Relaxed point defects in Sb3Se8Ga8 (P-3)

Each is one defect in a periodic cell, named by the atoms that it adds and removes. Nearby atoms may have rearranged, and its site needn't be the most stable one. Unless it was free, the lattice is the bulk crystal's, which may come from another functional.

Sb in place of one Ga atom (Ga47Sb19Se48, charge -2), relaxed in r2SCAN+rVV10:
114
Lattice="11.1612 6.4439 0 0 12.8879 0 0 0 21.6737" pbc="T T T"
Sb 2.994 8.818 0.786
Sb 10.461 13.085 0.816
Sb 6.741 6.626 0.905
Sb 10.44 8.819 0.864
Sb 6.828 10.908 0.901
Sb 6.744 15.243 0.869
Sb 10.523 17.337 0.911
Sb 3.073 4.509 0.969
Sb 3.048 13.022 0.958
Se 4.088 15.184 3.488
Se 1.668 11.475 3.912
Se 5.43 5.267 4.345
Se 5.418 11.701 4.301
Se 9.167 11.674 4.317
Se 11.061 14.887 4.338
Se 1.673 5.229 4.366
Se 9.176 5.315 4.388
Se 3.674 8.434 4.392
Se 7.385 8.484 4.365
Se 7.476 14.946 4.371
Se 0.019 1.949 4.472
Ga 5.342 13.996 5.175
Ga 3.417 10.716 5.34
Ga 3.431 3.834 5.392
Ga 11.148 17.118 5.392
Ga 7.283 4.232 5.486
Ga 1.773 7.39 5.499
Ga 5.524 7.35 5.531
Ga 7.289 10.649 5.477
Ga 9.254 13.806 5.526
Ga 9.237 7.427 5.602
Ga 11.004 10.583 5.554
Sb 2.169 1.34 5.867
Ga 5.307 13.979 7.686
Ga 3.655 4.236 7.836
Ga 3.472 10.745 7.793
Ga 7.282 4.266 7.91
Ga 1.716 7.434 7.921
Ga 5.452 7.453 7.946
Ga 7.29 10.696 7.899
Ga 9.17 13.88 7.93
Ga 11.069 17.146 7.859
Ga 9.154 7.487 8.039
Ga 10.987 10.64 8
Ga 1.543 1.104 8.331
Se 5.376 11.825 8.907
Se 3.565 8.59 9.035
Se 7.226 14.949 8.965
Se 1.742 5.277 9.074
Se 7.258 8.579 9.148
Se 9.115 11.77 9.149
Se 11.021 14.993 9.081
Se 9.183 18.165 9.092
Se 3.635 2.13 9.183
Se 5.471 5.338 9.168
Se 1.694 11.698 9.222
Se 10.837 8.628 9.426
Se 1.776 1.062 12.539
Se 3.633 4.298 12.526
Se 7.364 4.296 12.521
Se 1.778 7.528 12.538
Se 5.496 7.505 12.533
Se 3.645 10.747 12.523
Se 7.351 10.74 12.529
Se 11.087 10.746 12.536
Se 5.5 13.966 12.541
Se 9.215 13.952 12.533
Se 11.072 17.189 12.536
Se 9.21 7.518 12.559
Ga 3.632 2.154 13.708
Ga 1.783 5.38 13.716
Ga 5.5 5.352 13.71
Ga 9.211 5.365 13.724
Ga 3.646 8.603 13.706
Ga 7.339 8.597 13.716
Ga 11.085 8.598 13.713
Ga 1.781 11.798 13.718
Ga 5.497 11.819 13.718
Ga 9.215 11.802 13.714
Ga 7.364 15.043 13.711
Ga 11.067 15.04 13.708
Ga 3.628 2.157 16.142
Ga 5.505 5.348 16.148
Ga 1.783 5.385 16.149
Ga 3.653 8.61 16.139
Ga 7.341 8.603 16.147
Ga 11.095 8.606 16.144
Ga 9.218 11.796 16.149
Ga 7.373 15.049 16.145
Ga 11.067 15.043 16.141
Ga 9.214 5.371 16.156
Ga 1.782 11.794 16.156
Ga 5.498 11.822 16.152
Se 1.781 1.058 17.329
Se 3.631 4.299 17.341
Se 1.783 7.547 17.311
Se 5.495 7.497 17.325
Se 9.219 7.541 17.308
Se 7.349 10.743 17.347
Se 11.094 10.747 17.341
Se 9.221 13.942 17.326
Se 5.501 13.985 17.313
Se 11.069 17.183 17.345
Se 7.367 4.296 17.357
Se 3.653 10.743 17.353
Sb 9.24 10.94 20.921
Sb 1.76 10.972 20.924
Sb 5.487 4.509 21
Sb 1.811 6.58 20.987
Sb 5.553 8.799 21.004
Sb 9.25 15.27 20.961
Sb 1.844 2.341 21.116
Sb 9.246 6.6 21.052
Sb 5.521 13.041 21.051

Sb in place of one Ga atom (Ga47Sb19Se48, charge -4), loosely relaxed in r2SCAN+rVV10:
114
Lattice="11.1612 6.4439 0 0 12.8879 0 0 0 21.6737" pbc="T T T"
Sb 2.658 8.713 0.605
Sb 10.181 13.089 0.586
Sb 10.307 17.26 0.638
Sb 10.154 8.726 0.735
Sb 6.453 6.52 0.817
Sb 6.519 10.842 0.775
Sb 6.497 15.124 0.757
Sb 2.793 4.333 0.946
Sb 2.854 13.087 0.927
Se 4.174 15.197 2.46
Se 1.679 11.575 4.228
Se 9.094 5.293 4.44
Se 7.208 8.498 4.44
Se 10.936 8.537 4.407
Se 10.93 14.921 4.437
Se 5.372 5.227 4.505
Se 1.701 5.314 4.488
Se 3.577 8.46 4.477
Se 5.435 11.764 4.469
Se 9.097 11.759 4.458
Se 7.22 14.954 4.524
Sb 2.927 1.702 5.005
Ga 9.16 7.492 5.542
Ga 3.487 10.699 5.505
Ga 11.06 17.134 5.494
Ga 5.406 7.377 5.649
Ga 1.661 7.453 5.601
Ga 7.25 10.649 5.605
Ga 10.979 10.616 5.558
Ga 9.092 13.887 5.646
Ga 3.514 4.136 5.731
Ga 7.267 4.217 5.656
Ga 5.337 13.908 5.733
Ga 1.976 1.189 7.666
Ga 3.59 10.723 7.949
Ga 11.082 17.183 7.931
Ga 1.738 7.472 8.032
Ga 9.216 7.5 7.969
Ga 7.308 10.706 8.042
Ga 11.045 10.704 7.996
Ga 3.644 4.334 8.147
Ga 7.332 4.263 8.099
Ga 5.498 7.472 8.077
Ga 5.551 13.924 8.149
Ga 9.196 13.943 8.074
Se 11.142 8.527 9.072
Se 1.761 11.886 9.051
Se 9.239 5.358 9.179
Se 3.605 8.574 9.188
Se 7.374 8.562 9.228
Se 9.183 11.773 9.225
Se 11.074 15.055 9.202
Se 3.684 2.161 9.318
Se 1.691 5.366 9.278
Se 5.53 5.381 9.346
Se 5.442 11.715 9.263
Se 7.41 15.03 9.342
Se 0 4.281 12.502
Se 3.695 4.292 12.524
Se 1.856 7.52 12.549
Se 5.572 7.492 12.521
Se 9.305 7.516 12.516
Se 3.699 10.735 12.506
Se 7.417 10.732 12.512
Se 1.849 13.926 12.519
Se 9.305 13.93 12.549
Se 5.583 13.96 12.533
Se 7.437 17.172 12.517
Se 11.143 17.171 12.536
Ga 0.007 2.144 13.694
Ga 3.701 2.136 13.681
Ga 5.571 5.341 13.699
Ga 1.839 5.366 13.712
Ga 9.282 5.371 13.705
Ga 3.732 8.599 13.701
Ga 7.432 8.582 13.679
Ga 1.847 11.787 13.72
Ga 5.554 11.805 13.694
Ga 9.295 11.763 13.699
Ga 7.45 15.031 13.708
Ga 11.151 15.03 13.729
Ga 3.701 2.137 16.107
Ga 0.01 2.15 16.124
Ga 5.579 5.333 16.128
Ga 1.841 5.373 16.142
Ga 3.722 8.598 16.125
Ga 7.427 8.583 16.105
Ga 5.551 11.799 16.122
Ga 9.294 11.769 16.125
Ga 7.455 15.028 16.135
Ga 9.295 18.248 16.133
Ga 1.839 11.775 16.156
Ga 11.153 15.036 16.163
Se 3.699 4.278 17.303
Se 1.873 7.528 17.318
Se 5.582 7.485 17.287
Se 9.302 7.531 17.283
Se 3.719 10.729 17.341
Se 7.408 10.722 17.3
Se 11.159 10.724 17.337
Se 1.86 13.934 17.306
Se 9.298 13.909 17.309
Se 5.574 13.965 17.28
Se 7.442 17.172 17.33
Se 11.127 17.178 17.356
Sb 1.579 10.914 20.72
Sb 9.041 15.247 20.653
Sb 1.505 6.503 20.764
Sb 8.948 10.873 20.801
Sb 5.194 4.412 20.928
Sb 8.911 6.532 20.896
Sb 5.262 8.69 20.906
Sb 5.225 12.964 20.902
Sb 1.556 2.27 20.971

Sb in place of one Ga atom (Ga47Sb19Se48, charge -6), loosely relaxed in r2SCAN+rVV10:
114
Lattice="11.1612 6.4439 0 0 12.8879 0 0 0 21.6737" pbc="T T T"
Sb 2.555 8.737 0.704
Sb 10.055 8.748 0.749
Sb 6.404 10.876 0.74
Sb 9.992 13.111 0.715
Sb 6.479 15.156 0.673
Sb 10.197 17.316 0.678
Sb 6.356 6.566 0.824
Sb 2.779 13.085 0.902
Sb 2.725 4.324 0.987
Se 4.188 15.261 2.476
Se 1.691 11.563 4.227
Se 7.217 8.486 4.44
Se 10.951 8.521 4.397
Se 10.943 14.913 4.437
Se 5.385 5.23 4.486
Se 1.709 5.308 4.485
Se 9.107 5.289 4.451
Se 3.592 8.446 4.478
Se 5.442 11.75 4.464
Se 9.11 11.734 4.464
Se 7.236 14.943 4.498
Sb 2.98 1.725 4.897
Ga 9.177 7.492 5.549
Ga 3.496 10.687 5.511
Ga 11.076 17.128 5.504
Ga 7.267 4.205 5.643
Ga 1.673 7.443 5.604
Ga 7.252 10.636 5.607
Ga 10.999 10.591 5.565
Ga 9.098 13.873 5.637
Ga 3.533 4.132 5.72
Ga 5.418 7.363 5.655
Ga 5.349 13.903 5.715
Ga 1.958 1.159 7.606
Ga 11.099 17.165 7.937
Ga 1.742 7.455 8.033
Ga 9.225 7.498 7.975
Ga 3.587 10.706 7.952
Ga 7.31 10.689 8.038
Ga 11.051 10.672 7.999
Ga 7.325 4.247 8.08
Ga 3.642 4.316 8.137
Ga 5.494 7.458 8.079
Ga 5.532 13.917 8.133
Ga 9.193 13.921 8.062
Se 11.139 8.51 9.088
Se 1.77 11.864 9.056
Se 9.234 5.34 9.15
Se 7.369 8.547 9.222
Se 3.604 8.559 9.187
Se 5.444 11.708 9.245
Se 9.188 11.75 9.205
Se 11.068 15.031 9.185
Se 3.674 2.148 9.291
Se 1.694 5.348 9.267
Se 5.528 5.362 9.332
Se 7.4 15.014 9.31
Se 0.042 10.911 12.268
Se 9.202 13.831 12.324
Se 1.864 1.082 12.512
Se 7.442 4.299 12.51
Se 9.287 7.584 12.491
Se 7.421 10.726 12.523
Se 5.529 13.964 12.495
Se 0.049 4.337 12.606
Se 3.65 4.374 12.618
Se 5.51 7.522 12.594
Se 1.68 7.647 12.638
Se 3.71 10.701 12.571
Ga 7.5 14.986 13.608
Ga 9.38 18.244 13.595
Ga 0.01 2.156 13.683
Ga 3.697 2.171 13.679
Ga 5.585 5.36 13.72
Ga 7.417 8.589 13.689
Ga 1.806 11.793 13.662
Ga 5.565 11.822 13.676
Ga 9.286 11.836 13.684
Ga 1.812 5.565 13.84
Ga 3.584 8.562 13.799
Ga 10.664 15.344 13.841
Ga 7.642 14.988 16.032
Ga 9.442 18.127 16.021
Ga 0.076 2.14 16.106
Ga 5.645 5.317 16.14
Ga 7.513 8.54 16.101
Ga 1.847 11.739 16.111
Ga 5.608 11.788 16.097
Ga 9.336 11.81 16.122
Ga 3.784 14.996 16.09
Ga 0.322 8.36 16.171
Ga 3.709 8.479 16.247
Ga 1.939 5.499 16.292
Se 9.396 7.462 17.223
Se 5.686 13.956 17.213
Se 7.549 17.131 17.231
Se 3.795 4.211 17.311
Se 0.038 4.275 17.309
Se 5.712 7.456 17.314
Se 0.046 10.673 17.328
Se 3.76 10.727 17.288
Se 7.457 10.693 17.269
Se 1.926 13.914 17.268
Se 9.358 13.888 17.347
Se 2.195 7.394 17.813
Sb 9.028 15.26 20.659
Sb 1.49 10.927 20.784
Sb 8.866 10.911 20.822
Sb 5.138 13.002 20.848
Sb 5.099 4.466 20.917
Sb 1.329 6.546 20.903
Sb 8.809 6.568 20.887
Sb 5.107 8.707 20.908
Sb 1.462 2.285 20.982

Sb in place of one Ga atom (Ga47Sb19Se48, charge -3, atomic moments summing to 0.6 μB), loosely relaxed in r2SCAN+rVV10:
114
Lattice="11.1612 6.4439 0 0 12.8879 0 0 0 21.6737" pbc="T T T"
Sb 2.69 8.72 0.667
Sb 10.225 13.02 0.732
Sb 10.144 8.712 0.769
Sb 6.514 10.855 0.808
Sb 6.33 15.123 0.831
Sb 10.304 17.264 0.763
Sb 2.734 4.376 0.911
Sb 6.443 6.531 0.858
Sb 2.757 13.032 0.873
Se 4.132 15.054 2.536
Se 1.716 11.635 4.241
Se 9.105 5.297 4.415
Se 7.248 8.503 4.41
Se 11.009 8.535 4.404
Se 5.456 11.758 4.437
Se 9.11 11.762 4.433
Se 10.966 14.94 4.404
Se 5.378 5.217 4.489
Se 1.712 5.33 4.452
Se 3.604 8.464 4.455
Se 7.239 14.955 4.511
Sb 2.96 1.713 5.121
Ga 9.195 7.492 5.515
Ga 10.993 10.634 5.531
Ga 3.519 10.694 5.488
Ga 11.076 17.15 5.468
Ga 7.28 4.222 5.644
Ga 5.44 7.38 5.62
Ga 1.685 7.465 5.584
Ga 7.267 10.649 5.59
Ga 9.127 13.897 5.618
Ga 3.499 4.195 5.733
Ga 5.393 13.861 5.728
Ga 1.987 1.188 7.688
Ga 9.224 7.491 7.941
Ga 3.621 10.714 7.928
Ga 11.08 17.178 7.902
Ga 1.754 7.474 8.016
Ga 7.323 10.706 8.025
Ga 11.057 10.725 7.964
Ga 7.34 4.264 8.084
Ga 3.647 4.359 8.144
Ga 5.516 7.475 8.051
Ga 5.582 13.904 8.142
Ga 9.219 13.943 8.05
Se 0.007 2.086 9.016
Se 1.778 11.897 8.997
Se 9.251 5.358 9.162
Se 3.623 8.574 9.169
Se 7.394 8.56 9.205
Se 9.198 11.775 9.204
Se 11.092 15.061 9.184
Se 3.699 2.161 9.274
Se 1.693 5.372 9.269
Se 5.54 5.387 9.33
Se 5.458 11.707 9.258
Se 7.427 15.027 9.319
Se 3.689 4.289 12.518
Se 7.424 4.285 12.509
Se 1.849 7.517 12.538
Se 5.566 7.497 12.522
Se 9.294 7.52 12.512
Se 3.694 10.734 12.505
Se 7.412 10.732 12.523
Se 11.143 10.724 12.511
Se 1.839 13.931 12.515
Se 9.291 13.932 12.534
Se 5.572 13.957 12.53
Se 11.135 17.174 12.522
Ga 3.691 2.135 13.68
Ga 5.56 5.344 13.694
Ga 1.83 5.362 13.702
Ga 9.273 5.372 13.69
Ga 3.719 8.596 13.697
Ga 7.425 8.58 13.688
Ga 11.157 8.585 13.698
Ga 1.838 11.788 13.708
Ga 5.547 11.805 13.697
Ga 9.283 11.779 13.708
Ga 7.439 15.032 13.699
Ga 11.14 15.029 13.707
Ga 0.001 2.149 16.129
Ga 3.693 2.138 16.109
Ga 5.566 5.339 16.125
Ga 1.834 5.371 16.133
Ga 9.282 5.366 16.121
Ga 3.716 8.597 16.125
Ga 7.423 8.583 16.118
Ga 1.836 11.78 16.142
Ga 5.546 11.802 16.128
Ga 9.286 11.785 16.139
Ga 7.445 15.033 16.129
Ga 11.142 15.034 16.137
Se 3.689 4.281 17.301
Se 1.858 7.529 17.298
Se 5.57 7.488 17.292
Se 9.295 7.526 17.293
Se 3.707 10.729 17.338
Se 7.404 10.727 17.309
Se 11.152 10.73 17.335
Se 1.852 13.932 17.305
Se 9.293 13.93 17.315
Se 5.568 13.969 17.281
Se 7.432 17.176 17.322
Se 11.119 17.178 17.325
Sb 1.507 10.844 20.746
Sb 1.509 6.525 20.823
Sb 5.158 4.442 20.946
Sb 8.913 6.497 20.946
Sb 5.278 8.701 20.936
Sb 8.958 10.883 20.858
Sb 5.175 12.944 20.919
Sb 9.016 15.193 20.883
Sb 1.514 2.283 20.954

Sb in place of one Se atom (Ga48Sb19Se47, charge -1), loosely relaxed in r2SCAN+rVV10:
114
Lattice="11.1612 6.4439 0 0 12.8879 0 0 0 21.6737" pbc="T T T"
Sb 6.205 6.478 0.802
Sb 2.463 8.573 0.803
Sb 9.881 8.591 0.804
Sb 6.246 10.709 0.805
Sb 9.935 12.925 0.784
Sb 9.934 17.168 0.808
Sb 2.469 4.314 0.862
Sb 2.459 12.859 0.864
Sb 6.225 15.016 0.861
Sb 3.718 15.019 3.862
Se 1.814 5.437 4.4
Se 5.609 5.402 4.408
Se 9.303 5.381 4.414
Se 0 8.581 4.384
Se 3.742 8.564 4.408
Se 7.442 8.582 4.381
Se 11.115 8.58 4.408
Se 1.815 11.71 4.405
Se 5.598 11.76 4.405
Se 9.278 11.79 4.409
Se 7.537 15.028 4.403
Ga 3.705 4.206 5.422
Ga 1.939 13.96 5.427
Ga 5.526 14.007 5.426
Ga -0.001 4.288 5.56
Ga 1.855 7.543 5.585
Ga 5.605 7.52 5.588
Ga 9.281 7.521 5.587
Ga 3.721 10.719 5.565
Ga 7.436 10.704 5.587
Ga 9.34 13.935 5.588
Ga 11.129 17.145 5.593
Ga 7.446 17.173 5.566
Ga 3.709 4.27 7.871
Ga 1.877 13.947 7.876
Ga 5.581 13.97 7.876
Ga 0.002 4.291 7.988
Ga 1.857 7.527 8.012
Ga 5.596 7.508 8.013
Ga 9.298 7.52 8.013
Ga 3.722 10.732 7.993
Ga 7.436 10.721 8.014
Ga 9.316 13.94 8.014
Ga 7.441 17.176 7.993
Ga 11.145 17.162 8.019
Se 0.035 2.13 9.136
Se 5.549 5.337 9.137
Se 1.88 5.356 9.137
Se 1.854 11.82 9.141
Se 5.576 11.842 9.139
Se 3.722 15.025 9.1
Se 7.432 15.016 9.141
Se 9.288 5.367 9.189
Se 3.731 8.588 9.183
Se 7.443 8.583 9.215
Se 9.303 11.789 9.189
Se 11.158 15.023 9.217
Se 0.002 4.295 12.482
Se 3.71 4.295 12.494
Se 1.867 7.523 12.498
Se 5.584 7.505 12.496
Se 9.309 7.525 12.496
Se 3.721 10.741 12.482
Se 7.43 10.743 12.497
Se 1.866 13.952 12.495
Se 5.585 13.971 12.494
Se 9.302 13.952 12.498
Se 7.439 17.181 12.482
Se 11.152 17.185 12.498
Ga 3.72 2.148 13.668
Ga 0.012 2.153 13.667
Ga 1.851 5.373 13.67
Ga 5.578 5.355 13.668
Ga 9.289 5.375 13.667
Ga -0.001 8.59 13.666
Ga 3.73 8.598 13.667
Ga 7.44 8.591 13.663
Ga 1.861 11.803 13.669
Ga 5.569 11.822 13.668
Ga 9.302 11.801 13.668
Ga 7.448 15.041 13.671
Ga 3.719 2.147 16.099
Ga 0.012 2.156 16.1
Ga 1.85 5.374 16.103
Ga 5.58 5.355 16.101
Ga 9.287 5.375 16.099
Ga 3.731 8.6 16.1
Ga 7.44 8.591 16.09
Ga 1.86 11.804 16.103
Ga 5.565 11.821 16.101
Ga 9.302 11.8 16.101
Ga 7.449 15.041 16.106
Ga 11.159 15.036 16.094
Se 0 4.295 17.301
Se 3.707 4.296 17.281
Se 7.439 4.296 17.301
Se 1.869 7.532 17.272
Se 5.589 7.503 17.272
Se 9.309 7.532 17.271
Se 3.719 10.739 17.301
Se 7.423 10.739 17.271
Se 1.866 13.949 17.28
Se 9.309 13.946 17.277
Se 5.587 13.972 17.282
Se 11.144 17.185 17.273
Sb 1.255 6.428 20.91
Sb 8.685 6.422 20.92
Sb 4.942 8.614 20.911
Sb 1.25 10.726 20.931
Sb 8.716 10.764 20.907
Sb 8.666 15.07 20.912
Sb 1.25 2.148 21.004
Sb 4.969 4.278 20.995
Sb 4.943 12.881 21.01

Se in place of one Ga atom (Ga47Sb18Se49, charge -1), loosely relaxed in r2SCAN+rVV10:
114
Lattice="11.1612 6.4439 0 0 12.8879 0 0 0 21.6737" pbc="T T T"
Sb 2.583 12.945 0.828
Sb 2.56 4.345 0.875
Sb 6.226 6.515 0.891
Sb 2.488 8.623 0.853
Sb 6.244 10.745 0.868
Sb 9.951 12.945 0.87
Sb 6.25 15.056 0.859
Sb 10.016 17.172 0.904
Sb 10.012 8.627 1.011
Se 1.801 11.391 3.821
Se 3.779 2.199 4.033
Se 7.452 8.559 4.324
Se 11.103 14.892 4.298
Se 1.816 5.322 4.407
Se 5.587 5.32 4.38
Se 9.297 5.394 4.406
Se 3.783 8.479 4.356
Se 9.306 11.661 4.402
Se 5.563 11.817 4.355
Se 7.496 14.97 4.363
Se 0.2 2.016 4.649
Ga 3.552 10.755 5.294
Ga 3.711 4.113 5.422
Ga 0.109 10.689 5.357
Ga 5.424 14.047 5.372
Ga 5.625 7.45 5.532
Ga 1.848 7.501 5.486
Ga 7.381 10.682 5.529
Ga 9.31 13.857 5.53
Ga 7.454 17.127 5.512
Ga 9.276 7.523 5.597
Ga 0.02 4.27 5.666
Se 1.41 13.549 6.217
Ga 3.618 10.795 7.763
Ga 5.475 14.015 7.824
Ga 11.16 17.181 7.82
Ga 3.669 4.265 7.876
Ga 7.407 4.291 7.929
Ga 1.808 7.539 7.911
Ga 5.562 7.516 7.945
Ga 9.257 13.947 7.947
Ga 9.243 7.56 8.03
Ga 7.371 10.716 7.954
Ga 11.102 10.775 8.088
Ga 1.689 1.202 8.481
Se 3.678 8.654 9.024
Se 5.474 11.85 8.996
Se 1.864 5.403 9.132
Se 5.527 5.356 9.095
Se 7.365 15.021 9.078
Se 11.112 15.044 9.104
Se 9.298 18.238 9.074
Se 3.727 2.207 9.238
Se 7.352 8.602 9.203
Se 1.814 11.755 9.178
Se 9.194 11.834 9.178
Se 10.945 8.712 9.424
Se 1.852 1.069 12.518
Se 3.703 4.307 12.51
Se 7.436 4.301 12.482
Se 1.864 7.53 12.498
Se 5.577 7.513 12.505
Se 9.292 7.524 12.53
Se 3.719 10.745 12.495
Se 7.423 10.746 12.508
Se 11.158 10.753 12.52
Se 5.582 13.967 12.506
Se 9.298 13.957 12.5
Se 11.142 17.192 12.51
Ga 3.718 2.154 13.675
Ga 1.851 5.392 13.694
Ga 5.578 5.362 13.678
Ga 9.278 5.37 13.691
Ga 3.724 8.601 13.68
Ga 7.425 8.6 13.689
Ga 11.159 8.603 13.696
Ga 1.856 11.8 13.686
Ga 5.565 11.822 13.69
Ga 9.287 11.813 13.688
Ga 7.446 15.048 13.674
Ga 11.157 15.037 13.671
Ga 0.004 2.157 16.131
Ga 3.715 2.155 16.107
Ga 1.848 5.385 16.126
Ga 5.581 5.361 16.116
Ga 9.282 5.373 16.124
Ga 3.723 8.602 16.118
Ga 7.431 8.599 16.123
Ga 1.86 11.805 16.123
Ga 5.569 11.821 16.125
Ga 9.293 11.809 16.124
Ga 11.158 15.039 16.105
Ga 7.448 15.052 16.111
Se 3.706 4.301 17.294
Se 7.434 4.298 17.324
Se 1.863 7.54 17.298
Se 5.577 7.505 17.295
Se 9.299 7.529 17.297
Se 3.719 10.742 17.32
Se 7.423 10.748 17.309
Se 11.157 10.748 17.317
Se 1.867 13.953 17.298
Se 5.586 13.984 17.285
Se 9.303 13.958 17.29
Se 11.143 17.185 17.291
Sb 5.062 12.899 20.929
Sb 1.258 2.226 21.01
Sb 5.042 4.348 20.974
Sb 1.261 6.455 20.958
Sb 4.982 8.634 20.953
Sb 8.771 10.718 21.048
Sb 1.301 10.796 20.952
Sb 8.731 15.094 20.951
Sb 8.771 6.498 21.098

Se in place of one Ga atom (Ga47Sb18Se49, charge -3), loosely relaxed in r2SCAN+rVV10:
114
Lattice="11.1612 6.4439 0 0 12.8879 0 0 0 21.6737" pbc="T T T"
Sb 9.816 8.49 0.846
Sb 9.892 17.174 0.821
Sb 6.192 6.437 0.866
Sb 2.405 8.583 0.923
Sb 6.178 10.701 0.903
Sb 2.451 12.908 0.872
Sb 9.894 12.898 0.894
Sb 6.197 14.986 0.948
Sb 2.42 4.248 0.968
Se 11.061 8.726 3.901
Se 1.855 11.584 3.944
Se 3.917 15.142 3.856
Se 1.872 5.356 4.446
Se 5.603 5.368 4.402
Se 9.357 5.417 4.417
Se 0.001 8.552 4.365
Se 3.783 8.568 4.402
Se 7.447 8.59 4.359
Se 9.301 11.808 4.41
Se 5.556 11.856 4.417
Se 7.513 15.043 4.403
Ga 3.718 4.044 5.412
Ga 9.54 7.661 5.402
Ga 0.183 10.809 5.42
Ga 3.549 10.842 5.414
Ga 5.408 14.102 5.392
Ga 0.038 4.072 5.459
Ga 1.887 7.53 5.521
Ga 5.631 7.5 5.54
Ga 7.431 10.736 5.509
Ga 9.336 13.938 5.547
Ga 7.486 17.205 5.517
Se 1.862 1.209 6.332
Ga 0.005 4.162 7.917
Ga 3.728 4.151 7.877
Ga 7.464 4.315 7.931
Ga 1.873 7.529 7.938
Ga 5.61 7.515 7.945
Ga 9.444 7.622 7.878
Ga 7.432 10.741 7.929
Ga 0.109 10.796 7.885
Ga 3.619 10.808 7.878
Ga 5.47 14.056 7.867
Ga 9.319 13.958 7.951
Ga 1.875 1.097 8.557
Se 1.877 5.33 9.023
Se 9.358 5.423 9.019
Se 5.539 11.863 9.012
Se 5.572 5.355 9.091
Se 0.012 8.615 9.113
Se 3.744 8.622 9.089
Se 7.475 8.59 9.103
Se 9.31 11.802 9.103
Se 7.436 15.038 9.081
Se 1.865 11.681 9.389
Se 3.866 15.115 9.43
Se 11.046 8.671 9.451
Se 0.009 4.308 12.498
Se 3.704 4.307 12.509
Se 7.439 4.297 12.486
Se 1.866 7.524 12.494
Se 5.583 7.514 12.493
Se 9.304 7.517 12.51
Se 3.729 10.742 12.498
Se 7.434 10.743 12.49
Se 1.866 13.953 12.514
Se 5.589 13.962 12.507
Se 9.306 13.956 12.491
Se 11.142 17.192 12.51
Ga 0.006 2.158 13.672
Ga 3.726 2.153 13.674
Ga 1.851 5.387 13.694
Ga 5.578 5.366 13.672
Ga 9.28 5.373 13.691
Ga 0 8.593 13.668
Ga 3.729 8.596 13.674
Ga 7.439 8.595 13.667
Ga 1.86 11.798 13.677
Ga 5.58 11.817 13.684
Ga 9.3 11.807 13.669
Ga 7.452 15.04 13.672
Ga 0.009 2.162 16.105
Ga 3.725 2.154 16.107
Ga 1.851 5.385 16.128
Ga 5.589 5.36 16.111
Ga 9.282 5.373 16.124
Ga 0.002 8.59 16.103
Ga 3.729 8.597 16.114
Ga 7.436 8.599 16.1
Ga 1.86 11.801 16.113
Ga 5.573 11.818 16.119
Ga 9.298 11.806 16.106
Ga 7.453 15.051 16.11
Se 3.713 4.303 17.295
Se 7.437 4.295 17.328
Se 1.869 7.54 17.306
Se 5.59 7.507 17.293
Se 9.307 7.538 17.284
Se 3.72 10.739 17.315
Se 7.43 10.741 17.297
Se 11.157 10.743 17.312
Se 1.867 13.953 17.285
Se 5.593 13.977 17.291
Se 9.309 13.951 17.288
Se 11.145 17.183 17.29
Sb 8.584 6.338 20.86
Sb 1.173 2.174 20.998
Sb 1.225 6.394 21.012
Sb 4.888 8.587 21.015
Sb 1.243 10.733 20.973
Sb 8.658 10.739 21.008
Sb 4.959 12.861 21.012
Sb 8.654 15.027 20.953
Sb 4.921 4.251 21.078
